Relaxed structures from a DFT study of the C vacancy at the C core of the Lomer edge dislocation in SiC (F-43m)

They can include metastable forms and reference structures, such as a clean host or a free molecule. Learned potentials proposed many of the starting structures, and made any amorphous part.

The defect in the dipole's cell (C279Si280, charge -2), relaxed in r2SCAN:
559
Lattice="15.3561 -15.482 -1.5404 15.3562 15.482 1.5401 0 0 12.3218" pbc="T T T"
Si 15.331 -13.81 0
C 16.99 -12.715 0.001
C 13.957 -12.624 0.009
Si 15.756 -9.392 0.001
Si 18.835 -9.434 0
Si 12.743 -9.327 0.001
Si 9.732 -9.229 -0.005
C 14.281 -8.264 0.001
C 17.319 -8.298 0.001
C 20.436 -8.344 0
C 8.192 -8.208 -0.002
C 11.271 -8.216 0
Si 6.648 -5.171 0
Si 9.722 -5.171 0
Si 12.729 -5.079 0
Si 15.725 -4.992 0
Si 18.816 -4.944 0
Si 21.965 -4.856 0
Si 25.109 -4.846 0
C 8.185 -4.182 0
C 5.178 -4.065 0
C 11.191 -4.064 0
C 14.154 -3.91 0
C 17.202 -3.863 0
C 20.323 -3.79 0
C 26.73 -3.763 0
C 23.531 -3.671 0
Si 7.036 -1.044 0
Si 9.331 -1.043 0
Si 4.182 -0.679 0
Si 12.182 -0.678 0
Si 1.137 -0.577 0
Si 15.219 -0.584 0
Si 18.292 -0.522 0
Si 28.752 -0.485 0
Si 21.451 -0.371 0
C 15.075 -14.899 1.539
Si 14.09 -11.552 1.544
Si 17.133 -11.624 1.541
C 18.77 -10.553 1.541
C 15.68 -10.478 1.545
C 12.692 -10.366 1.55
Si 8.188 -7.199 1.537
Si 11.269 -7.198 1.539
Si 14.286 -7.199 1.541
Si 17.326 -7.189 1.541
Si 20.438 -7.192 1.54
Si 23.543 -7.19 1.539
C 6.642 -6.186 1.539
C 9.731 -6.184 1.54
C 12.773 -6.124 1.54
C 15.784 -6.083 1.541
C 18.864 -6.071 1.541
C 21.986 -6.024 1.539
Si 8.184 -3.18 1.541
Si 5.248 -3.023 1.541
Si 11.118 -3.022 1.541
Si 14.029 -2.826 1.541
Si 17.08 -2.762 1.542
Si 20.239 -2.665 1.543
Si 26.782 -2.599 1.515
Si 23.545 -2.485 1.528
C 6.769 -2.053 1.541
C 9.598 -2.052 1.541
C 3.931 -1.761 1.541
C 12.434 -1.76 1.54
C 15.445 -1.672 1.54
C 18.529 -1.617 1.542
C 28.525 -1.593 1.533
C 21.724 -1.489 1.543
C 25.268 -1.411 1.516
Si 6.24 1.437 1.54
Si 10.133 1.439 1.541
Si 3.058 1.602 1.54
Si 13.317 1.601 1.54
Si 16.407 1.663 1.539
Si 19.437 1.749 1.532
Si 27.692 1.788 1.544
Si 22.286 2.004 1.485
C 8.19 2.413 1.541
C 4.791 2.66 1.541
C 11.586 2.659 1.541
C 14.751 2.761 1.541
C 17.806 2.828 1.541
C 20.721 3.021 1.544
C 23.617 3.207 1.505
Si 6.626 5.957 1.54
Si 9.752 5.958 1.54
Si 12.899 6.048 1.54
Si 15.983 6.085 1.54
Si 19.002 6.145 1.538
Si 22.02 6.238 1.53
C 8.188 7.121 1.54
C 11.296 7.139 1.54
C 14.415 7.182 1.54
C 17.46 7.21 1.539
C 20.475 7.252 1.537
Si 18.997 10.402 1.54
Si 15.993 10.497 1.54
Si 12.893 10.561 1.54
C 14.512 11.629 1.54
C 17.568 11.571 1.54
Si 24.945 1.931 1.562
C 26.426 3.069 1.559
Si 23.573 4.217 3.044
Si 15.315 -13.817 3.079
C 16.977 -12.719 3.081
C 13.923 -12.646 3.081
Si 15.753 -9.392 3.083
Si 18.833 -9.435 3.081
Si 12.742 -9.321 3.083
Si 9.726 -9.228 3.075
C 14.28 -8.261 3.084
C 17.318 -8.298 3.082
C 20.435 -8.345 3.08
C 8.188 -8.209 3.077
C 11.267 -8.216 3.079
Si 6.648 -5.173 3.08
Si 9.722 -5.172 3.081
Si 12.729 -5.079 3.081
Si 15.726 -4.991 3.082
Si 18.817 -4.946 3.082
Si 21.966 -4.862 3.078
Si 25.114 -4.853 3.075
C 8.185 -4.183 3.081
C 5.179 -4.066 3.081
C 11.191 -4.064 3.081
C 14.155 -3.91 3.081
C 17.204 -3.863 3.082
C 20.326 -3.793 3.083
C 26.739 -3.764 3.067
C 23.534 -3.677 3.074
Si 7.035 -1.043 3.081
Si 9.333 -1.042 3.081
Si 4.177 -0.679 3.08
Si 12.191 -0.678 3.08
Si 1.124 -0.58 3.079
Si 15.241 -0.584 3.08
Si 18.346 -0.518 3.078
Si 28.725 -0.504 3.074
Si 21.54 -0.369 3.074
Si 25.512 -0.37 3.073
C 5.901 0.377 3.08
C 10.47 0.378 3.08
C 2.805 0.517 3.08
C 13.566 0.516 3.08
C 16.651 0.576 3.08
C 19.748 0.667 3.08
C 27.328 0.685 3.079
C 24.335 1.045 3.146
C 22.72 1.052 3.09
Si 8.189 3.585 3.081
Si 4.914 3.768 3.081
Si 11.463 3.768 3.081
Si 14.603 3.854 3.08
Si 17.658 3.913 3.079
Si 20.62 4.07 3.067
Si 26.494 4.098 3.08
C 6.601 4.791 3.081
C 9.777 4.791 3.081
C 12.966 4.927 3.081
C 16.064 4.993 3.081
C 19.061 5.095 3.079
C 22.039 5.226 3.062
C 25.076 5.252 3.075
Si 11.29 8.295 3.079
Si 14.399 8.298 3.079
Si 17.445 8.28 3.079
Si 20.465 8.276 3.076
C 12.858 9.42 3.077
C 15.944 9.399 3.079
C 18.959 9.352 3.079
C 9.738 9.462 3.078
Si 14.621 12.735 3.078
Si 17.688 12.658 3.08
C 16.27 13.813 3.08
C 15.072 -14.903 4.621
Si 14.076 -11.563 4.621
Si 17.127 -11.627 4.621
C 18.766 -10.555 4.621
C 15.67 -10.484 4.621
C 12.68 -10.374 4.621
Si 8.186 -7.202 4.621
Si 11.267 -7.199 4.621
Si 14.287 -7.196 4.621
Si 17.327 -7.188 4.621
Si 20.438 -7.194 4.62
Si 23.544 -7.194 4.619
C 6.642 -6.188 4.621
C 9.729 -6.186 4.621
C 12.772 -6.124 4.621
C 15.785 -6.081 4.621
C 18.865 -6.072 4.622
C 21.987 -6.028 4.619
Si 8.185 -3.18 4.621
Si 5.25 -3.023 4.621
Si 11.12 -3.021 4.621
Si 14.035 -2.824 4.621
Si 17.092 -2.759 4.621
Si 20.254 -2.665 4.62
Si 26.825 -2.66 4.618
Si 23.545 -2.533 4.618
C 6.77 -2.053 4.621
C 9.6 -2.052 4.621
C 3.932 -1.762 4.621
C 12.439 -1.76 4.621
C 15.456 -1.672 4.621
C 18.55 -1.613 4.621
C 28.53 -1.607 4.619
C 21.764 -1.485 4.622
C 25.317 -1.486 4.628
Si 6.236 1.437 4.621
Si 10.136 1.438 4.621
Si 3.05 1.6 4.621
Si 13.322 1.6 4.621
Si 16.414 1.661 4.62
Si 19.439 1.751 4.618
Si 27.649 1.757 4.617
Si 22.258 2.071 4.613
Si 24.832 2.075 4.63
C 8.189 2.414 4.621
C 4.786 2.66 4.621
C 11.589 2.659 4.621
C 14.755 2.759 4.621
C 17.81 2.827 4.621
C 20.701 3.038 4.622
C 26.389 3.047 4.623
C 23.545 3.313 4.621
Si 6.625 5.956 4.621
Si 9.752 5.957 4.62
Si 12.899 6.048 4.62
Si 15.982 6.086 4.62
Si 18.998 6.148 4.617
Si 22.015 6.24 4.607
C 8.188 7.121 4.62
C 11.297 7.139 4.619
C 14.415 7.182 4.619
C 17.457 7.212 4.62
C 20.472 7.253 4.614
Si 18.999 10.399 4.621
Si 15.996 10.495 4.619
Si 12.898 10.557 4.613
C 14.516 11.628 4.618
C 17.571 11.569 4.621
Si 15.315 -13.817 6.162
C 16.977 -12.719 6.161
C 13.923 -12.646 6.16
Si 15.753 -9.392 6.159
Si 18.833 -9.435 6.16
Si 12.742 -9.321 6.158
Si 9.726 -9.228 6.167
C 14.28 -8.261 6.158
C 17.318 -8.299 6.159
C 20.435 -8.346 6.16
C 8.188 -8.209 6.164
C 11.267 -8.216 6.162
Si 6.649 -5.173 6.161
Si 9.723 -5.171 6.161
Si 12.73 -5.078 6.161
Si 15.729 -4.99 6.161
Si 18.82 -4.945 6.161
Si 21.967 -4.872 6.161
Si 25.12 -4.868 6.161
C 8.185 -4.182 6.161
C 5.18 -4.066 6.161
C 11.192 -4.064 6.161
C 14.158 -3.909 6.161
C 17.209 -3.861 6.161
C 20.334 -3.791 6.161
C 26.75 -3.789 6.161
C 23.54 -3.691 6.161
Si 7.036 -1.043 6.161
Si 9.334 -1.042 6.161
Si 4.177 -0.679 6.161
Si 12.193 -0.678 6.161
Si 1.125 -0.582 6.161
Si 15.246 -0.584 6.161
Si 18.354 -0.518 6.161
Si 28.731 -0.513 6.161
Si 21.555 -0.37 6.161
Si 25.537 -0.369 6.161
C 5.9 0.377 6.161
C 10.472 0.377 6.161
C 2.803 0.516 6.161
C 13.569 0.516 6.161
C 16.656 0.575 6.161
C 19.756 0.668 6.161
C 27.331 0.675 6.161
C 22.732 1.06 6.161
C 24.37 1.062 6.161
Si 8.188 3.585 6.161
Si 4.911 3.767 6.161
Si 11.464 3.767 6.161
Si 14.604 3.853 6.161
Si 17.656 3.913 6.161
Si 20.611 4.085 6.161
Si 26.481 4.092 6.161
Si 23.545 4.272 6.161
C 6.599 4.79 6.161
C 9.777 4.791 6.161
C 12.966 4.927 6.161
C 16.063 4.993 6.161
C 19.054 5.1 6.161
C 22.015 5.256 6.161
C 25.074 5.261 6.161
Si 11.293 8.292 6.159
Si 14.402 8.297 6.159
Si 17.445 8.279 6.161
Si 20.468 8.271 6.161
C 18.962 9.349 6.161
C 12.862 9.418 6.156
C 15.946 9.399 6.16
C 9.741 9.458 6.158
Si 14.631 12.728 6.159
Si 17.69 12.657 6.161
C 16.271 13.811 6.16
C 15.074 -14.899 7.702
Si 14.09 -11.552 7.697
Si 17.133 -11.624 7.7
C 18.77 -10.553 7.7
C 15.68 -10.478 7.697
C 12.692 -10.366 7.692
Si 8.188 -7.199 7.704
Si 11.27 -7.198 7.702
Si 14.287 -7.199 7.7
Si 17.327 -7.19 7.7
Si 20.438 -7.195 7.701
Si 23.544 -7.194 7.702
C 6.643 -6.186 7.702
C 9.732 -6.184 7.702
C 12.774 -6.124 7.701
C 15.785 -6.083 7.7
C 18.864 -6.073 7.7
C 21.987 -6.028 7.702
Si 8.185 -3.18 7.701
Si 5.25 -3.023 7.701
Si 11.12 -3.021 7.701
Si 14.035 -2.825 7.701
Si 17.092 -2.759 7.701
Si 20.255 -2.665 7.701
Si 26.825 -2.66 7.704
Si 23.545 -2.533 7.703
C 6.77 -2.052 7.701
C 9.6 -2.052 7.701
C 3.932 -1.761 7.701
C 12.439 -1.76 7.701
C 15.456 -1.672 7.701
C 18.55 -1.613 7.701
C 28.53 -1.607 7.703
C 21.764 -1.485 7.7
C 25.317 -1.486 7.694
Si 6.236 1.437 7.701
Si 10.136 1.438 7.701
Si 3.05 1.6 7.701
Si 13.322 1.6 7.701
Si 16.414 1.661 7.702
Si 19.439 1.751 7.704
Si 27.649 1.756 7.704
Si 22.258 2.071 7.708
Si 24.832 2.075 7.692
C 8.189 2.414 7.701
C 4.786 2.66 7.701
C 11.589 2.659 7.701
C 14.755 2.759 7.701
C 17.81 2.827 7.701
C 20.701 3.038 7.699
C 26.388 3.046 7.699
C 23.545 3.313 7.701
Si 6.625 5.956 7.701
Si 9.753 5.957 7.701
Si 12.9 6.048 7.701
Si 15.982 6.086 7.702
Si 18.998 6.148 7.704
Si 22.015 6.24 7.714
C 8.188 7.121 7.701
C 11.297 7.139 7.701
C 14.415 7.184 7.701
C 17.458 7.212 7.702
C 20.472 7.253 7.708
Si 19 10.399 7.701
Si 12.907 10.541 7.701
Si 15.999 10.493 7.701
C 14.518 11.624 7.701
C 17.572 11.569 7.701
Si 15.331 -13.81 9.241
C 16.99 -12.715 9.241
C 13.957 -12.624 9.233
Si 15.756 -9.393 9.24
Si 18.835 -9.435 9.241
Si 12.743 -9.327 9.24
Si 9.732 -9.23 9.246
C 14.281 -8.264 9.24
C 17.32 -8.299 9.24
C 20.436 -8.345 9.242
C 8.192 -8.208 9.243
C 11.271 -8.217 9.241
Si 6.649 -5.171 9.242
Si 9.723 -5.17 9.241
Si 12.73 -5.079 9.241
Si 15.726 -4.992 9.24
Si 18.817 -4.947 9.239
Si 21.966 -4.863 9.244
Si 25.114 -4.853 9.247
C 8.186 -4.182 9.241
C 5.179 -4.065 9.241
C 11.192 -4.064 9.241
C 14.156 -3.91 9.241
C 17.204 -3.864 9.239
C 20.326 -3.793 9.239
C 23.534 -3.678 9.248
Si 7.035 -1.043 9.241
Si 9.334 -1.042 9.241
Si 4.177 -0.679 9.242
Si 12.191 -0.678 9.242
Si 1.124 -0.58 9.243
Si 15.241 -0.583 9.242
Si 18.346 -0.518 9.244
Si 28.724 -0.504 9.247
Si 21.54 -0.369 9.247
Si 25.511 -0.37 9.248
C 5.901 0.377 9.242
C 10.47 0.378 9.242
C 2.805 0.517 9.242
C 13.566 0.516 9.242
C 16.651 0.576 9.242
C 19.748 0.667 9.242
C 27.327 0.685 9.243
C 24.334 1.045 9.175
C 22.72 1.052 9.231
Si 8.189 3.585 9.241
Si 4.914 3.768 9.241
Si 11.464 3.768 9.241
Si 14.603 3.854 9.241
Si 17.658 3.913 9.243
Si 26.494 4.098 9.242
C 6.601 4.791 9.241
C 9.778 4.792 9.241
C 12.966 4.927 9.241
C 16.063 4.994 9.241
C 19.061 5.095 9.242
C 25.076 5.252 9.247
Si 11.293 8.292 9.244
Si 14.402 8.296 9.244
Si 17.446 8.279 9.243
Si 20.466 8.276 9.246
C 12.862 9.417 9.246
C 15.946 9.399 9.243
C 18.96 9.352 9.243
C 9.741 9.458 9.245
Si 14.631 12.728 9.243
Si 17.69 12.657 9.242
C 16.27 13.812 9.242
C 26.739 -3.764 9.255
Si 20.619 4.07 9.254
Si 23.573 4.217 9.278
C 22.039 5.226 9.26
C 15.099 -14.892 10.782
Si 14.094 -11.553 10.782
Si 17.137 -11.623 10.782
C 18.772 -10.552 10.782
C 15.683 -10.478 10.782
C 12.691 -10.373 10.782
Si 8.189 -7.198 10.782
Si 11.271 -7.199 10.781
Si 14.287 -7.2 10.781
Si 17.327 -7.189 10.781
Si 20.438 -7.192 10.782
Si 23.543 -7.19 10.782
C 6.643 -6.185 10.782
C 9.733 -6.183 10.781
C 12.774 -6.124 10.781
C 15.784 -6.083 10.781
C 18.864 -6.072 10.781
C 21.986 -6.025 10.783
Si 8.184 -3.18 10.781
Si 5.248 -3.022 10.781
Si 11.118 -3.022 10.781
Si 14.029 -2.826 10.781
Si 17.08 -2.763 10.78
Si 20.238 -2.665 10.778
Si 26.781 -2.6 10.807
Si 23.544 -2.485 10.793
C 6.769 -2.053 10.781
C 9.599 -2.052 10.781
C 3.931 -1.761 10.782
C 12.434 -1.76 10.782
C 15.446 -1.672 10.781
C 18.529 -1.618 10.78
C 28.524 -1.593 10.789
C 21.724 -1.489 10.778
C 25.267 -1.411 10.805
Si 6.24 1.437 10.782
Si 10.133 1.439 10.782
Si 3.058 1.602 10.782
Si 13.317 1.601 10.782
Si 16.407 1.663 10.783
Si 19.436 1.749 10.79
Si 27.691 1.787 10.778
Si 24.945 1.931 10.76
Si 22.286 2.004 10.837
C 8.19 2.414 10.781
C 4.791 2.66 10.782
C 11.587 2.659 10.781
C 14.751 2.761 10.781
C 17.806 2.828 10.781
C 20.721 3.021 10.778
C 26.426 3.068 10.762
C 23.617 3.207 10.817
Si 6.626 5.956 10.782
Si 9.752 5.957 10.782
Si 12.9 6.048 10.782
Si 15.983 6.085 10.783
Si 19.002 6.145 10.784
Si 22.02 6.238 10.791
C 8.188 7.121 10.783
C 11.297 7.139 10.783
C 14.416 7.182 10.783
C 17.46 7.21 10.783
C 20.475 7.252 10.785
Si 18.998 10.401 10.782
Si 15.996 10.496 10.783
Si 12.898 10.557 10.789
C 14.516 11.628 10.784
C 17.57 11.571 10.782
Si 25.538 0.117 12.322
C 5.904 0.378 12.322
C 10.465 0.378 12.322
C 2.814 0.519 12.322
C 13.553 0.517 12.322
C 16.616 0.577 12.322
C 19.655 0.656 12.322
C 27.438 0.755 12.322
C 22.535 1.007 12.321
Si 8.189 3.585 12.322
Si 4.916 3.768 12.322
Si 11.463 3.768 12.322
Si 14.604 3.854 12.322
Si 17.66 3.912 12.322
Si 20.628 4.061 12.322
Si 26.493 4.084 12.322
Si 23.584 4.209 12.322
C 6.602 4.791 12.322
C 9.777 4.791 12.322
C 12.966 4.927 12.322
C 16.065 4.993 12.322
C 19.066 5.091 12.322
C 22.048 5.221 12.322
C 25.082 5.252 12.322
Si 11.29 8.295 12.323
Si 14.4 8.298 12.323
Si 17.445 8.28 12.322
Si 20.466 8.277 12.322
C 12.859 9.42 12.325
C 15.944 9.399 12.323
C 18.959 9.353 12.322
C 9.738 9.462 12.324
Si 14.621 12.735 12.324
Si 17.687 12.659 12.322
C 16.269 13.814 12.323
